Relaxed structures: Fm-3m BaTe(100) on P63mc CdS(11-20)

2 cells of BaTe(100) on 1 of CdS(11-20), with [010] along [0001]; the film is strained by +2.4% and −3.7% in the plane and +0.4% along its normal. The learned potential PET-MAD placed the film on the substrate, for up to three pairs of terminations. DFT then relaxed up to 6 Å on each side of the interface, with the rest of the substrate held and the rest of the film rigid, and the same atoms of each slab alone.

The interface (12 Ba, 18 Cd, 18 S and 12 Te atoms), relaxed in r2SCAN+rVV10:
60
Lattice="6.7608 0 0 0 7.1867 0 0 0 50.4" pbc="T T F"
S 0.743 2.268 6.655
S 4.123 4.918 6.66
Cd 3.047 2.802 7.274
Cd 6.428 4.382 7.274
Cd 6.753 1.165 8.777
Cd 3.371 6.02 8.78
S 4.187 1.238 8.877
S 0.806 5.948 8.877
S 0.809 2.373 10.898
S 4.19 4.813 10.9
Cd 3.357 2.417 10.97
Cd 6.738 4.767 10.97
Cd 0.003 1.198 12.996
S 4.223 1.198 12.996
S 0.842 5.989 12.996
Cd 3.383 5.989 12.996
S 0.842 2.396 15.07
Cd 3.383 2.396 15.07
Cd 0.003 4.791 15.07
S 4.223 4.791 15.07
Cd 0.003 1.198 17.145
S 4.223 1.198 17.145
S 0.842 5.989 17.145
Cd 3.383 5.989 17.145
S 0.863 2.405 19.191
Cd 3.408 2.388 19.229
Cd 0.029 4.795 19.227
S 4.243 4.78 19.188
Cd 0.014 1.19 21.232
Cd 3.394 5.988 21.231
S 4.232 1.192 21.315
S 0.852 5.986 21.318
S 0.87 2.365 23.268
Cd 3.399 2.443 23.341
Cd 0.018 4.735 23.341
S 4.25 4.815 23.268
Te 3.889 1.748 26.16
Ba 0.497 1.766 26.183
Te 0.507 5.41 26.164
Ba 3.877 5.383 26.186
Te 0.487 1.78 29.711
Ba 3.865 1.777 29.683
Ba 0.484 5.362 29.686
Te 3.867 5.37 29.712
Ba 0.485 1.77 33.198
Te 3.865 1.77 33.198
Te 0.485 5.363 33.198
Ba 3.865 5.363 33.198
Te 0.485 1.77 36.724
Ba 3.865 1.77 36.724
Ba 0.485 5.363 36.724
Te 3.865 5.363 36.724
Te 3.869 1.773 40.226
Te 0.488 5.366 40.226
Ba 0.486 1.775 40.252
Ba 3.866 5.368 40.252
Te 0.489 1.775 43.744
Ba 3.867 1.773 43.657
Ba 0.487 5.367 43.657
Te 3.869 5.368 43.744

The strained slab of Fm-3m BaTe(100) alone (12 Ba and 12 Te atoms), relaxed in r2SCAN+rVV10:
24
Lattice="6.7608 0 0 0 7.1867 0 0 0 30.72" pbc="T T F"
Te 3.868 1.776 6.577
Te 0.488 5.369 6.577
Ba 0.486 1.773 6.666
Ba 3.866 5.367 6.666
Te 0.486 1.773 10.095
Ba 3.865 1.771 10.068
Ba 0.484 5.365 10.068
Te 3.866 5.367 10.095
Ba 0.485 1.77 13.596
Te 3.865 1.77 13.596
Te 0.485 5.363 13.596
Ba 3.865 5.363 13.596
Te 0.485 1.77 17.122
Ba 3.865 1.77 17.122
Ba 0.485 5.363 17.122
Te 3.865 5.363 17.122
Te 3.869 1.773 20.625
Te 0.488 5.366 20.625
Ba 0.486 1.775 20.651
Ba 3.866 5.368 20.651
Te 0.489 1.775 24.143
Ba 3.867 1.773 24.055
Ba 0.487 5.367 24.055
Te 3.869 5.368 24.143
